Relaxed structures from a DFT study of interstitial H near the interface of Al2O3 on GaN(0001)

They can include metastable forms and reference structures, such as a clean host or a free molecule. Learned potentials proposed many of the starting structures, and made any amorphous part.

A periodic cell (Al52Ga75H5N75O79, net moment 1 μB), relaxed in r2SCAN:
286
Lattice="11.4785 0 0 -0.4415 11.47 0 -0.3313 -0.3754 23.6772" pbc="T T T"
N 7.859 5.503 0.027
N 0.794 10.089 0.028
N 8.737 2.461 0.102
N 2.524 4.008 0.074
N 10.951 4.79 0.119
N 6.962 8.557 0.144
N 6.535 0.174 0.219
N 0.335 1.691 0.182
N 4.747 6.267 0.162
N 1.684 7.065 0.243
N 3.905 9.367 0.185
N 10.045 7.838 0.284
N 9.155 10.89 0.276
Ga 5.158 1.487 0.664
Ga 2.159 2.196 0.693
Ga 7.349 3.744 0.658
Ga 4.31 4.472 0.745
Ga 2.544 10.629 0.738
Ga 8.296 0.731 0.833
Ga 10.473 3.012 0.757
Ga 1.225 5.247 0.792
Ga 9.572 6.01 0.792
Ga 6.553 6.754 0.765
Ga 3.481 7.576 0.812
Ga 0.343 8.36 0.827
Ga 5.669 9.83 0.82
Ga 10.967 11.338 0.786
Ga 8.683 9.086 0.879
N 5.183 1.446 2.655
N 2.112 2.205 2.665
N 10.497 2.975 2.717
N 7.384 3.739 2.658
N 4.301 4.494 2.707
N 1.228 5.269 2.735
N 9.606 6.024 2.742
N 6.527 6.792 2.725
N 3.435 7.566 2.75
N 2.539 10.625 2.703
N 10.953 11.374 2.729
N 8.282 0.688 2.762
N 0.353 8.334 2.763
N 8.721 9.094 2.802
N 5.646 9.857 2.756
Ga 3.431 0.938 3.335
Ga 0.357 1.693 3.335
Ga 8.705 2.485 3.325
Ga 5.632 3.22 3.323
Ga 7.836 5.505 3.349
Ga 6.502 0.186 3.357
Ga 2.545 3.979 3.354
Ga 10.94 4.765 3.359
Ga 4.76 6.276 3.353
Ga 1.673 7.049 3.388
Ga 10.058 7.809 3.384
Ga 6.954 8.571 3.399
Ga 3.867 9.359 3.366
Ga 0.796 10.114 3.397
Ga 9.179 10.886 3.386
N 6.513 0.179 5.311
N 3.421 0.935 5.301
N 0.339 1.693 5.309
N 8.697 2.461 5.295
N 5.635 3.226 5.289
N 2.533 3.981 5.321
N 10.934 4.755 5.327
N 7.848 5.52 5.306
N 4.757 6.289 5.309
N 1.662 7.042 5.34
N 10.063 7.81 5.337
N 6.966 8.588 5.343
N 3.865 9.355 5.32
N 0.784 10.108 5.345
N 9.187 10.882 5.339
Ga 10.453 2.958 5.812
Ga 8.281 0.667 5.942
Ga 5.185 1.448 5.942
Ga 7.39 3.749 5.934
Ga 4.308 4.502 5.925
Ga 6.526 6.798 5.946
Ga 3.432 7.567 5.95
Ga 11.391 -0.087 5.99
Ga 2.106 2.195 5.968
Ga 1.224 5.265 5.983
Ga 9.605 6.032 5.961
Ga 0.345 8.321 5.986
Ga 8.744 9.091 5.968
Ga 5.632 9.866 5.954
Ga 2.547 10.626 5.974
H 0.108 3.182 7.538
N 8.322 0.679 7.902
N 5.19 1.455 7.894
N 2.086 2.193 7.949
N 10.648 2.998 7.921
N 7.445 3.747 7.89
N 4.318 4.509 7.874
N 9.599 6.047 7.918
N 6.542 6.815 7.894
N 3.434 7.576 7.902
N 0.354 8.304 7.944
N 8.764 9.097 7.922
N 5.643 9.887 7.904
N 2.542 10.63 7.928
N -0.066 -0.122 7.956
N 1.215 5.255 7.969
Ga 8.697 2.438 8.54
Ga 5.644 3.238 8.504
Ga 4.772 6.302 8.493
Ga 6.981 8.617 8.518
Ga 3.876 9.365 8.544
Ga 6.522 0.201 8.552
Ga 3.444 0.928 8.589
Ga 2.583 3.976 8.565
Ga 7.842 5.545 8.567
Ga 1.693 7.058 8.583
Ga 10.067 7.813 8.595
Ga 0.812 10.059 8.625
Ga 9.201 10.869 8.587
Ga 0.422 1.542 8.745
Ga 10.9 4.868 8.659
N 8.782 2.469 10.45
N 5.657 3.259 10.428
N 4.793 6.323 10.417
N 6.517 0.254 10.5
N 3.421 0.927 10.546
N 2.62 3.971 10.525
N 7.83 5.542 10.528
N 7.001 8.669 10.45
N 3.87 9.38 10.486
N 9.233 10.887 10.534
N 10.89 4.76 10.596
N 1.712 7.031 10.57
N 10.081 7.759 10.551
N 0.817 10.018 10.592
N 0.37 1.622 10.688
Ga 1.255 5.222 11.03
Ga 7.414 3.73 11.052
Ga 4.4 4.561 11.078
Ga 6.52 6.876 11.077
Ga 3.504 7.592 11.094
Ga 8.78 9.11 11.104
Ga 5.649 9.928 11.064
Ga 8.306 0.676 11.171
Ga 5.174 1.523 11.167
Ga 2.163 2.214 11.247
Ga 10.501 2.936 11.166
Ga 2.554 10.614 11.22
Ga 9.539 6.037 11.309
Ga 0.353 8.235 11.271
Ga -0.5 11.25 11.337
H 8.351 0.679 12.703
O 6.592 7.395 12.84
O 4.826 1.93 12.938
O 7.338 3.369 12.87
O 4.791 4.781 12.924
O 1.12 5.033 12.856
O 3.892 7.512 12.896
O 9.082 8.97 12.934
O 5.353 10.005 12.881
O 1.849 2.465 13.076
O 10.403 3.008 13.094
O -0.24 10.702 13.12
O 2.567 10.849 13.105
O 9.03 6.139 13.155
O 0.232 7.855 13.181
Al 5.614 3.308 13.745
Al 8.145 7.683 13.677
Al 0.513 3.603 13.812
Al 5.304 8.389 13.813
Al 8.733 2.905 13.897
Al 4.039 6.07 13.924
Al 4.183 10.902 13.937
Al 0.849 6.385 13.955
Al 10.577 9.199 14.092
Al 1.144 11.148 14.325
Al 2.833 2.414 14.57
O 8.656 1.331 14.758
O -0.284 5.236 14.834
O 2.44 6.202 14.771
Al 9.344 5.742 14.931
O 6.972 8.628 14.864
O 5.533 0.479 15.02
O 4.126 3.599 15.002
O 4.259 9.428 14.974
O 5.092 6.863 15.068
O 9.658 7.632 15.115
O 0.419 0.796 15.179
O 3.037 0.756 15.242
O 6.662 2.983 15.224
O 8.984 4.02 15.195
O 0.722 9.635 15.248
O 9.446 10.248 15.233
Al 10.147 0.503 15.376
O 1.353 3.162 15.388
Al 7.025 1.178 15.598
O 7.535 5.947 15.663
Al 7.962 9.647 15.958
Al 6.507 7.323 16.135
Al 7.465 4.226 16.297
Al 4.499 0.847 16.508
Al 2.429 6.498 16.518
Al 0.619 1.975 16.649
Al -0.154 5.064 16.639
O 7.251 11.101 16.567
Al 4.35 3.968 16.733
Al 4.075 9.166 16.664
O 10.323 1.435 16.854
O 0.753 6.496 16.905
O 2.592 8.223 16.853
Al 0.984 9.11 16.903
O 9.736 5.831 16.965
Al 9.627 7.617 17.032
O 7.974 8.275 17.093
O 6.147 1.453 17.212
O 3.81 2.375 17.285
O 5.926 4.529 17.373
O 3.235 5.218 17.419
O 5.331 8.063 17.353
O 10.775 8.908 17.445
O -0.028 3.552 17.518
O 3.979 10.759 17.463
O 8.505 3.827 17.779
Al 9.565 2.469 18.034
Al 7.144 0.381 18.087
O 1.506 1.397 18.125
O 1.562 9.865 18.482
Al 9.061 5.368 18.701
O 8.491 1.201 18.765
Al 3.296 2.327 18.975
O 9.699 7.231 19.007
Al 5.072 7.684 19.067
Al 10.267 9.309 19.126
Al 1.53 -0.016 19.214
Al 5.892 4.646 19.205
O 2.129 3.685 19.345
O 8.676 10.131 19.347
O 5.904 10.804 19.256
O -0.632 11.025 19.314
Al 0.307 3.475 19.395
Al 2.928 5.324 19.376
O 4.647 6.018 19.422
O 3.748 8.819 19.425
Al 4.09 10.659 19.363
O 10.563 2.201 19.512
O 10.706 4.967 19.452
O 1.676 6.648 19.46
O 3.395 0.61 19.6
Al 9.859 0.506 19.679
O 4.802 3.279 19.667
O 7.535 5.218 19.704
Al 1.947 8.451 19.653
Al -0.192 6.672 19.819
O 6.501 8.099 19.934
Al 7.11 9.694 19.863
O 0.118 8.508 20.08
O 1.58 -0.276 21.137
O 6.729 2.091 21.333
O 0.534 3.629 21.312
O 3.043 5.139 21.299
O 3.978 10.627 21.324
O 9.318 0.632 21.41
O 3.398 2.291 21.543
O 5.804 4.777 21.521
O 2.041 8.654 21.471
Al 5.235 2.944 21.55
O 8.961 3.862 21.574
Al 7.601 5.138 21.646
O 10.786 6.324 21.558
O 7.237 9.764 21.632
Al 3.164 0.462 21.675
O 8.022 6.926 21.72
O 4.83 7.646 21.738
O 10.022 9.267 21.727
Al 0.476 9.594 21.761
Al 8.344 2.137 21.889
Al 2.232 3.647 21.866
Al 10.605 4.525 21.914
Al 6.631 8.073 21.885
Al 4.477 5.9 21.978
Al 3.666 9.008 22.01
Al 9.628 7.531 22.137
Al 8.761 10.481 22.137
H -0.017 1.295 22.837
H 6.235 -0.232 22.875
H 1.35 6.718 22.9
N 3.091 0.513 23.644
N 5.255 2.869 23.636

A periodic cell (Al52Ga75H5N75O79, charge +1), relaxed in r2SCAN:
286
Lattice="11.4785 0 0 -0.4415 11.47 0 -0.3313 -0.3754 23.6772" pbc="T T T"
N 7.868 5.499 0.038
N 0.8 10.092 0.033
N 8.749 2.46 0.109
N 2.533 4.007 0.074
N 10.96 4.788 0.124
N 6.97 8.556 0.149
N 6.549 0.175 0.228
N 0.341 1.69 0.185
N 4.759 6.266 0.16
N 1.691 7.066 0.247
N 3.913 9.369 0.181
N 10.049 7.833 0.29
N 9.162 10.891 0.284
Ga 5.167 1.484 0.662
Ga 2.165 2.193 0.685
Ga 7.363 3.739 0.666
Ga 4.325 4.469 0.733
Ga 2.552 10.628 0.734
Ga 8.308 0.735 0.847
Ga 10.482 3.011 0.763
Ga 1.233 5.245 0.79
Ga 9.582 6.006 0.798
Ga 6.564 6.752 0.764
Ga 3.493 7.577 0.799
Ga 0.346 8.362 0.82
Ga 5.677 9.831 0.816
Ga 10.973 11.34 0.792
Ga 8.691 9.086 0.88
N 5.194 1.443 2.657
N 2.12 2.197 2.66
N 10.514 2.977 2.722
N 7.411 3.73 2.673
N 4.329 4.492 2.697
N 1.243 5.268 2.741
N 6.543 6.789 2.729
N 3.455 7.569 2.738
N 2.548 10.623 2.703
N 10.962 11.381 2.739
N 8.299 0.696 2.778
N 9.623 6.016 2.755
N 0.357 8.339 2.758
N 8.733 9.093 2.807
N 5.66 9.859 2.756
Ga 3.442 0.936 3.329
Ga 5.656 3.213 3.318
Ga 2.575 3.967 3.318
Ga 4.773 6.275 3.339
Ga 6.517 0.188 3.356
Ga 0.364 1.701 3.352
Ga 8.739 2.487 3.364
Ga 10.954 4.753 3.372
Ga 7.849 5.499 3.353
Ga 1.689 7.065 3.353
Ga 10.066 7.805 3.382
Ga 6.965 8.572 3.395
Ga 3.881 9.363 3.356
Ga 0.803 10.118 3.392
Ga 9.189 10.886 3.391
N 6.528 0.182 5.31
N 3.432 0.933 5.296
N 0.354 1.7 5.324
N 8.759 2.471 5.332
N 5.665 3.216 5.285
N 2.583 3.964 5.276
N 7.862 5.513 5.316
N 4.768 6.29 5.299
N 1.685 7.075 5.301
N 10.069 7.801 5.343
N 6.975 8.589 5.342
N 3.878 9.362 5.312
N 0.787 10.109 5.343
N 9.195 10.878 5.345
N 10.978 4.758 5.351
Ga 1.303 5.28 5.844
Ga 8.296 0.675 5.946
Ga 5.194 1.443 5.937
Ga 7.419 3.733 5.945
Ga 4.346 4.494 5.904
Ga 6.536 6.799 5.931
Ga 3.45 7.577 5.931
Ga 5.643 9.871 5.947
Ga -0.082 -0.081 5.989
Ga 2.117 2.199 5.958
Ga 10.523 2.974 5.97
Ga 9.625 6.018 5.954
Ga 0.349 8.323 5.971
Ga 8.752 9.089 5.969
Ga 2.551 10.627 5.962
N 1.459 5.287 7.829
N 8.284 0.638 7.905
N 5.174 1.442 7.889
N 2.098 2.198 7.93
N 7.43 3.731 7.907
N 4.37 4.503 7.854
H 0.583 4.785 7.927
N 9.556 6.031 7.926
N 6.514 6.832 7.881
N 3.421 7.575 7.887
N 0.333 8.302 7.933
N 8.764 9.082 7.924
N 5.626 9.875 7.897
N 2.528 10.62 7.915
N -0.076 -0.088 7.951
N 10.505 2.948 7.96
Ga 8.693 2.385 8.549
Ga 5.654 3.213 8.505
Ga 2.678 3.929 8.544
Ga 4.754 6.304 8.483
Ga 6.972 8.625 8.517
Ga 3.863 9.361 8.534
Ga 6.498 0.184 8.552
Ga 3.424 0.915 8.578
Ga 7.749 5.547 8.561
Ga 1.683 7.095 8.576
Ga 10.058 7.795 8.603
Ga 0.786 10.082 8.609
Ga 9.197 10.867 8.582
Ga 0.36 1.663 8.652
Ga 10.402 4.63 8.813
N 5.625 3.245 10.43
N 4.769 6.314 10.406
N 6.978 8.664 10.448
N 6.478 0.241 10.498
N 3.393 0.917 10.532
N 8.734 2.44 10.485
N 2.595 3.966 10.492
N 7.799 5.531 10.526
N 1.679 7.013 10.543
N 3.842 9.365 10.473
N 9.211 10.879 10.527
N 0.343 1.624 10.641
N 10.823 4.722 10.637
N 10.057 7.743 10.551
N 0.794 10.005 10.572
Ga 1.217 5.203 10.996
Ga 7.381 3.711 11.06
Ga 4.378 4.553 11.077
Ga 6.489 6.875 11.083
Ga 3.478 7.581 11.086
Ga 8.757 9.108 11.105
Ga 5.617 9.918 11.069
Ga 8.263 0.647 11.189
Ga 5.14 1.51 11.171
Ga 2.126 2.201 11.214
Ga 10.46 2.864 11.218
Ga 2.531 10.602 11.207
Ga 9.492 6.05 11.344
Ga 0.329 8.23 11.262
Ga -0.516 11.249 11.307
H 8.3 0.598 12.72
O 1.083 5.027 12.822
O 6.57 7.398 12.841
O 4.78 1.932 12.943
O 7.314 3.364 12.875
O 4.773 4.777 12.913
O 3.871 7.509 12.884
O 9.065 8.954 12.927
O 5.312 10.011 12.878
O 1.836 2.462 13.04
O 10.387 2.985 13.118
O -0.259 10.697 13.097
O 2.54 10.83 13.081
O 9.005 6.131 13.164
O 0.216 7.84 13.156
Al 8.121 7.681 13.69
Al 5.6 3.301 13.753
Al 0.51 3.594 13.811
Al 5.278 8.403 13.816
Al 8.702 2.904 13.921
Al 4.032 6.071 13.915
Al 0.839 6.374 13.94
Al 4.143 10.923 13.952
Al 10.559 9.193 14.088
Al 1.126 11.121 14.309
Al 2.852 2.388 14.519
O 8.655 1.322 14.754
O -0.283 5.224 14.829
O 2.431 6.185 14.751
Al 9.338 5.744 14.946
O 6.955 8.634 14.862
O 5.545 0.479 15.015
O 4.13 3.585 14.992
O 4.237 9.437 14.975
O 5.074 6.87 15.062
O 9.644 7.632 15.107
O 3.067 0.724 15.195
O 0.428 0.774 15.184
O 6.672 2.976 15.218
O 8.975 4.026 15.201
O 0.702 9.603 15.226
O 9.436 10.249 15.222
Al 10.152 0.504 15.375
O 1.376 3.135 15.357
Al 7.032 1.17 15.603
O 7.522 5.952 15.659
Al 7.955 9.649 15.956
Al 6.493 7.327 16.136
Al 7.454 4.228 16.299
Al 4.511 0.846 16.506
Al 2.432 6.503 16.498
Al 0.632 1.984 16.641
Al -0.146 5.088 16.641
O 7.253 11.102 16.574
Al 4.335 3.964 16.725
Al 4.072 9.173 16.668
O 10.329 1.468 16.834
O 2.598 8.223 16.842
O 0.745 6.544 16.864
Al 0.97 9.073 16.887
O 9.734 5.835 16.955
Al 9.613 7.62 17.038
O 7.962 8.276 17.088
O 6.152 1.455 17.213
O 3.808 2.367 17.275
O 5.914 4.525 17.364
O 3.218 5.216 17.406
O 5.325 8.064 17.353
O 10.757 8.915 17.438
O 0.02 3.576 17.506
O 3.984 10.765 17.467
O 8.503 3.831 17.777
Al 9.552 2.465 18.031
Al 7.142 0.381 18.093
O 1.514 1.398 18.119
O 1.551 9.852 18.466
Al 9.059 5.368 18.702
O 8.495 1.197 18.765
Al 3.296 2.321 18.967
O 9.692 7.223 19.001
Al 5.071 7.684 19.069
Al 10.273 9.322 19.12
Al 1.536 -0.021 19.202
Al 5.889 4.64 19.196
O 5.907 10.804 19.261
O -0.628 11.034 19.309
Al 0.313 3.479 19.384
O 2.138 3.682 19.354
O 10.709 4.968 19.444
Al 2.924 5.327 19.373
O 4.645 6.015 19.416
O 1.667 6.647 19.447
O 3.746 8.819 19.428
O 8.682 10.132 19.359
Al 4.095 10.659 19.367
O 10.565 2.209 19.497
O 3.394 0.606 19.601
Al 1.941 8.451 19.648
Al 9.866 0.513 19.684
O 4.809 3.27 19.664
O 7.531 5.214 19.704
Al -0.199 6.674 19.819
O 6.501 8.099 19.936
Al 7.115 9.693 19.868
O 0.111 8.508 20.079
O 1.583 -0.28 21.136
O 6.737 2.085 21.339
O 0.536 3.629 21.31
O 3.042 5.145 21.3
O 3.981 10.627 21.326
O 9.33 0.635 21.416
Al 5.243 2.938 21.545
O 5.806 4.771 21.527
O 2.039 8.649 21.47
O 3.408 2.29 21.55
O 8.964 3.861 21.579
Al 7.603 5.133 21.644
O 10.785 6.321 21.559
O 7.243 9.762 21.639
Al 3.167 0.461 21.671
O 8.023 6.921 21.725
O 4.833 7.645 21.739
O 10.027 9.266 21.742
Al 0.477 9.594 21.762
Al 8.351 2.136 21.896
Al 2.237 3.647 21.858
Al 10.609 4.522 21.917
Al 6.635 8.072 21.885
Al 4.481 5.899 21.974
Al 3.667 9.006 22.002
Al 9.629 7.529 22.14
Al 8.767 10.482 22.141
H -0.018 1.293 22.841
H 6.256 -0.229 22.883
H 1.354 6.716 22.903
N 3.099 0.512 23.646
N 5.271 2.864 23.644

A periodic cell (Al52Ga75H5N75O79, charge +1), relaxed in r2SCAN:
286
Lattice="11.4785 0 0 -0.4415 11.47 0 -0.3313 -0.3754 23.6772" pbc="T T T"
N 7.861 5.501 0.038
N 0.795 10.094 0.035
N 8.741 2.462 0.108
N 2.527 4.009 0.079
N 10.954 4.79 0.124
N 6.542 0.177 0.23
N 0.338 1.692 0.187
N 4.751 6.268 0.165
N 6.964 8.558 0.15
N 3.907 9.37 0.185
N 1.685 7.067 0.251
N 10.044 7.837 0.29
N 9.157 10.894 0.284
Ga 5.162 1.487 0.666
Ga 2.16 2.196 0.691
Ga 7.356 3.741 0.667
Ga 4.317 4.471 0.74
Ga 2.547 10.631 0.737
Ga 8.302 0.737 0.845
Ga 10.475 3.011 0.76
Ga 1.226 5.247 0.792
Ga 9.574 6.009 0.794
Ga 6.557 6.754 0.766
Ga 3.487 7.578 0.805
Ga 0.341 8.364 0.822
Ga 5.671 9.833 0.819
Ga 10.968 11.342 0.792
Ga 8.684 9.089 0.88
N 5.188 1.445 2.662
N 2.114 2.203 2.668
N 10.505 2.975 2.718
N 7.4 3.733 2.674
N 4.315 4.494 2.707
N 1.231 5.27 2.745
N 9.611 6.022 2.749
N 6.533 6.792 2.73
N 3.445 7.57 2.747
N 2.542 10.626 2.707
N 10.956 11.383 2.739
N 8.291 0.697 2.776
N 0.352 8.341 2.761
N 8.725 9.097 2.806
N 5.652 9.86 2.76
Ga 3.437 0.939 3.333
Ga 5.646 3.216 3.323
Ga 2.56 3.974 3.333
Ga 4.767 6.277 3.345
Ga 6.511 0.189 3.36
Ga 0.356 1.703 3.353
Ga 8.729 2.488 3.362
Ga 10.936 4.753 3.363
Ga 7.84 5.502 3.352
Ga 1.679 7.063 3.357
Ga 10.057 7.809 3.379
Ga 6.958 8.573 3.397
Ga 3.874 9.364 3.361
Ga 0.797 10.121 3.393
Ga 9.182 10.89 3.391
N 6.522 0.182 5.314
N 3.428 0.937 5.301
N 0.352 1.702 5.323
N 8.746 2.473 5.327
N 5.65 3.222 5.291
N 2.554 3.983 5.304
N 10.946 4.757 5.333
N 7.85 5.517 5.312
N 4.761 6.29 5.306
N 1.672 7.073 5.318
N 10.062 7.809 5.337
N 6.968 8.589 5.344
N 3.87 9.358 5.319
N 0.783 10.111 5.344
N 9.189 10.884 5.344
Ga 1.248 5.295 5.844
Ga 5.191 1.445 5.942
Ga 7.411 3.738 5.946
Ga 4.329 4.498 5.912
Ga 6.533 6.799 5.94
Ga 3.443 7.571 5.932
Ga 11.391 -0.078 5.988
Ga 8.291 0.681 5.955
Ga 2.114 2.199 5.964
Ga 10.507 2.968 5.968
Ga 9.608 6.028 5.954
Ga 0.337 8.331 5.969
Ga 8.745 9.096 5.966
Ga 5.638 9.871 5.95
Ga 2.546 10.629 5.965
H 0.859 4.196 7.651
N -0.072 -0.095 7.95
N 8.293 0.663 7.911
N 5.176 1.443 7.893
N 2.105 2.204 7.94
N 7.43 3.736 7.901
N 4.354 4.506 7.863
N 1.208 5.133 7.904
N 9.574 6.04 7.915
N 6.53 6.821 7.889
N 3.406 7.542 7.89
N 0.337 8.287 7.931
N 8.762 9.095 7.92
N 5.624 9.872 7.901
N 2.529 10.614 7.917
N 10.532 2.97 7.952
Ga 8.735 2.434 8.545
Ga 5.665 3.214 8.506
Ga 4.774 6.297 8.493
Ga 6.976 8.619 8.516
Ga 3.862 9.354 8.536
Ga 6.51 0.192 8.554
Ga 3.429 0.909 8.583
Ga 0.356 1.66 8.65
Ga 2.704 3.918 8.606
Ga 7.806 5.533 8.563
Ga 1.679 7.109 8.597
Ga 10.046 7.799 8.594
Ga 0.787 10.08 8.613
Ga 9.193 10.879 8.581
Ga 10.726 4.758 8.687
N 5.636 3.245 10.43
N 4.78 6.312 10.412
N 6.985 8.664 10.447
N 6.486 0.241 10.499
N 3.401 0.912 10.536
N 8.744 2.443 10.481
N 2.616 3.963 10.528
N 7.809 5.53 10.524
N 1.688 7.001 10.538
N 10.062 7.746 10.542
N 3.847 9.359 10.473
N 9.218 10.881 10.525
N 0.35 1.627 10.637
N 10.859 4.738 10.599
N 0.8 10.002 10.573
Ga 1.225 5.194 11.017
Ga 7.397 3.711 11.057
Ga 4.401 4.553 11.095
Ga 6.508 6.872 11.08
Ga 3.492 7.576 11.09
Ga 8.766 9.109 11.101
Ga 5.626 9.918 11.067
Ga 8.276 0.657 11.184
Ga 5.15 1.511 11.172
Ga 2.131 2.189 11.226
Ga 10.47 2.9 11.177
Ga 2.537 10.597 11.21
Ga 9.514 6.032 11.313
Ga 0.329 8.227 11.261
Ga -0.512 11.255 11.306
H 8.306 0.599 12.716
O 1.11 5.026 12.84
O 6.577 7.396 12.838
O 4.785 1.94 12.939
O 7.32 3.362 12.874
O 4.79 4.783 12.924
O 3.87 7.504 12.887
O 9.073 8.956 12.923
O 5.315 10.005 12.875
O 1.836 2.452 13.049
O 10.396 2.999 13.095
O 9.022 6.132 13.148
O -0.251 10.699 13.094
O 2.547 10.83 13.083
O 0.229 7.84 13.152
Al 8.131 7.678 13.68
Al 5.608 3.302 13.754
Al 0.511 3.592 13.809
Al 5.286 8.397 13.815
Al 8.72 2.905 13.904
Al 4.034 6.068 13.925
Al 0.846 6.376 13.948
Al 4.15 10.915 13.95
Al 10.564 9.195 14.085
Al 1.13 11.127 14.309
Al 2.85 2.392 14.529
O 8.66 1.327 14.75
O -0.281 5.226 14.829
O 2.435 6.192 14.763
Al 9.342 5.742 14.931
O 6.962 8.633 14.857
O 5.547 0.478 15.011
O 4.127 3.592 14.993
O 4.243 9.433 14.975
O 5.082 6.872 15.062
O 9.653 7.631 15.102
O 3.065 0.726 15.2
O 0.428 0.776 15.183
O 6.666 2.979 15.223
O 8.979 4.024 15.192
O 0.706 9.608 15.226
O 9.44 10.248 15.218
Al 10.151 0.504 15.375
O 1.372 3.138 15.362
Al 7.034 1.174 15.598
O 7.528 5.951 15.65
Al 7.958 9.649 15.95
Al 6.501 7.327 16.133
Al 7.46 4.229 16.293
Al 4.512 0.845 16.504
Al 2.428 6.502 16.51
Al 0.629 1.982 16.642
Al -0.151 5.082 16.64
O 7.259 11.103 16.569
Al 4.339 3.965 16.725
Al 4.073 9.17 16.667
O 10.329 1.46 16.838
O 2.596 8.224 16.847
O 0.743 6.533 16.876
Al 0.974 9.085 16.889
O 9.732 5.834 16.955
Al 9.619 7.619 17.032
O 7.967 8.275 17.083
O 6.152 1.452 17.21
O 3.81 2.368 17.272
O 5.918 4.53 17.363
O 3.222 5.215 17.412
O 5.329 8.064 17.353
O 10.761 8.915 17.436
O 0.009 3.571 17.508
O 3.983 10.763 17.465
O 8.503 3.83 17.774
Al 9.554 2.466 18.031
Al 7.145 0.379 18.089
O 1.516 1.399 18.12
O 1.553 9.856 18.47
Al 9.057 5.368 18.7
O 8.493 1.198 18.765
Al 3.289 2.321 18.962
O 9.693 7.226 19
Al 5.07 7.684 19.068
Al 10.27 9.32 19.118
Al 1.534 -0.019 19.206
Al 5.888 4.642 19.194
O 5.906 10.804 19.259
O -0.63 11.033 19.31
Al 0.31 3.48 19.387
O 2.133 3.682 19.355
O 10.705 4.969 19.448
Al 2.925 5.326 19.376
O 4.644 6.017 19.419
O 3.745 8.82 19.429
O 8.68 10.132 19.358
Al 4.093 10.66 19.366
O 10.564 2.208 19.501
O 1.669 6.648 19.451
O 3.394 0.608 19.603
Al 1.941 8.452 19.65
Al 9.863 0.512 19.684
O 4.803 3.275 19.663
O 7.529 5.214 19.703
Al -0.199 6.675 19.819
O 6.498 8.101 19.939
Al 7.112 9.694 19.869
O 0.11 8.51 20.079
O 1.58 -0.277 21.138
O 6.729 2.087 21.341
O 0.533 3.63 21.313
O 3.04 5.144 21.303
O 3.979 10.628 21.329
O 9.325 0.637 21.416
Al 5.236 2.942 21.544
O 5.802 4.773 21.529
O 2.037 8.652 21.472
O 3.404 2.291 21.555
O 8.96 3.862 21.58
Al 7.599 5.135 21.643
O 10.783 6.324 21.56
O 7.24 9.764 21.64
Al 3.165 0.463 21.673
O 8.019 6.923 21.726
O 4.829 7.646 21.743
O 10.025 9.268 21.742
Al 0.474 9.596 21.762
Al 8.345 2.137 21.894
Al 2.233 3.648 21.862
Al 10.605 4.524 21.916
Al 6.631 8.073 21.886
Al 4.477 5.9 21.978
Al 3.664 9.008 22.006
Al 9.626 7.531 22.139
Al 8.764 10.484 22.141
H -0.016 1.294 22.843
H 6.247 -0.228 22.885
H 1.35 6.717 22.907
N 5.263 2.867 23.648
N 3.094 0.515 23.651
